Relaxed structures from a DFT study of O at the Σ13 (320)[001] symmetric tilt grain boundary in fcc Cu

They can include metastable forms and reference structures, such as a clean host or a free molecule. Learned potentials proposed many of the starting structures, and made any amorphous part.

A bicrystal and its third vector (Cu150O), relaxed in r2SCAN:
151
Lattice="5.3635 6.4461 0 -5.3635 6.4461 0 0 0 25.433" pbc="T T T"
Cu -1.79 2.51 0
Cu 1.789 2.507 0
Cu -3.576 6.285 0
Cu 0.001 6.278 0
Cu 3.576 6.278 0
Cu 0.003 8.955 0
Cu -1.79 4.933 1.135
Cu 1.788 4.93 1.136
Cu 0.002 11.378 1.135
Cu -0.001 1.011 1.278
Cu -1.785 7.458 1.278
Cu 1.789 7.457 1.278
Cu -0.002 3.434 1.746
Cu -1.786 9.879 1.747
Cu 1.789 9.88 1.756
Cu -3.576 5.958 2.459
Cu 0.001 5.953 2.459
Cu 3.576 5.954 2.459
Cu 0.001 8.447 2.734
Cu 3.575 8.448 2.735
Cu -3.576 8.45 2.733
Cu -1.787 4.426 3.447
Cu 0.001 10.872 3.447
Cu 1.787 4.426 3.451
Cu 0 0.509 3.834
Cu -1.787 6.955 3.834
Cu 1.789 6.952 3.837
Cu -0.001 2.956 4.305
Cu -1.787 9.403 4.305
Cu 1.788 9.403 4.308
Cu -3.575 5.44 4.897
Cu 0 5.438 4.9
Cu 3.577 5.438 4.9
Cu -3.576 7.933 5.289
Cu 0.001 7.931 5.29
Cu 3.574 7.931 5.29
Cu -1.789 3.942 5.875
Cu 1.788 3.941 5.879
Cu 0.002 10.388 5.875
Cu -1.787 6.431 6.336
Cu 1.788 6.427 6.344
Cu 0.001 12.877 6.337
Cu 0 2.469 6.795
Cu -1.788 8.914 6.795
Cu 1.788 8.913 6.799
Cu -3.575 4.932 7.377
Cu -0.003 4.926 7.378
Cu 3.58 4.926 7.378
Cu -3.577 7.422 7.779
Cu -0.001 7.418 7.777
Cu 3.576 7.418 7.777
Cu -1.793 3.452 8.356
Cu 1.788 3.455 8.368
Cu 0.006 9.898 8.357
Cu -1.792 5.912 8.841
Cu 1.787 5.9 8.844
Cu 0.005 12.357 8.841
Cu -0.01 1.985 9.236
Cu -1.779 8.431 9.236
Cu 1.788 8.43 9.239
Cu -3.576 4.426 9.918
Cu -0.026 4.42 9.917
Cu 3.602 4.419 9.918
Cu -3.576 6.908 10.241
Cu 0.002 6.898 10.231
Cu 3.573 6.897 10.231
Cu 1.788 2.951 10.85
Cu -1.817 2.979 10.9
Cu 0.029 9.424 10.901
Cu -1.816 5.405 11.42
Cu 1.788 5.444 11.365
Cu 0.028 11.851 11.421
Cu -0.027 1.47 11.563
Cu -1.762 7.916 11.564
Cu 1.788 7.92 11.575
Cu -0.248 3.864 12.716
O 1.789 3.871 12.715
Cu -3.576 6.615 12.717
Cu -0.011 6.586 12.718
Cu 3.587 6.586 12.718
Cu -1.538 10.309 12.719
Cu 1.787 10.332 12.716
Cu -0.026 1.472 13.871
Cu -1.761 7.917 13.872
Cu 1.788 7.919 13.861
Cu -1.817 5.407 14.014
Cu 0.029 11.853 14.015
Cu 1.788 5.445 14.072
Cu -1.817 2.979 14.532
Cu 0.031 9.426 14.533
Cu 1.788 2.952 14.582
Cu -3.575 6.91 15.194
Cu 0.002 6.898 15.205
Cu 3.575 6.898 15.204
Cu -3.576 4.427 15.516
Cu -0.027 4.42 15.515
Cu 3.603 4.42 15.516
Cu -0.008 1.986 16.198
Cu -1.779 8.432 16.199
Cu 1.789 8.431 16.195
Cu -1.793 5.913 16.594
Cu 1.789 5.9 16.59
Cu 0.005 12.358 16.594
Cu -1.794 3.453 17.077
Cu 1.788 3.456 17.065
Cu 0.006 9.899 17.077
Cu -3.575 7.423 17.656
Cu 0 7.419 17.657
Cu 3.578 7.419 17.657
Cu -3.575 4.932 18.057
Cu -0.004 4.926 18.055
Cu 3.58 4.926 18.055
Cu 0.001 2.469 18.639
Cu -1.787 8.916 18.639
Cu 1.789 8.913 18.634
Cu -1.787 6.431 19.097
Cu 1.788 6.427 19.09
Cu 0.001 12.877 19.098
Cu -1.79 3.942 19.559
Cu 1.788 3.941 19.554
Cu 0.002 10.388 19.559
Cu -3.574 7.933 20.145
Cu 0.003 7.932 20.144
Cu 3.575 7.931 20.144
Cu -3.576 5.44 20.536
Cu 0 5.439 20.533
Cu 3.576 5.438 20.532
Cu -0.001 2.957 21.128
Cu -1.785 9.403 21.129
Cu 1.789 9.403 21.126
Cu 0 0.509 21.599
Cu -1.787 6.955 21.599
Cu 1.788 6.953 21.596
Cu -1.788 4.426 21.986
Cu 1.789 4.427 21.981
Cu 0.001 10.873 21.986
Cu 0.002 8.448 22.699
Cu 3.576 8.448 22.699
Cu -3.575 8.451 22.7
Cu -3.575 5.958 22.975
Cu 0.001 5.954 22.974
Cu 3.576 5.954 22.973
Cu -0.002 3.434 23.686
Cu -1.786 9.879 23.685
Cu 1.789 9.88 23.676
Cu -0.001 1.011 24.155
Cu -1.785 7.458 24.155
Cu 1.789 7.457 24.155
Cu -1.79 4.933 24.297
Cu 1.788 4.93 24.297
Cu 0.002 11.378 24.297
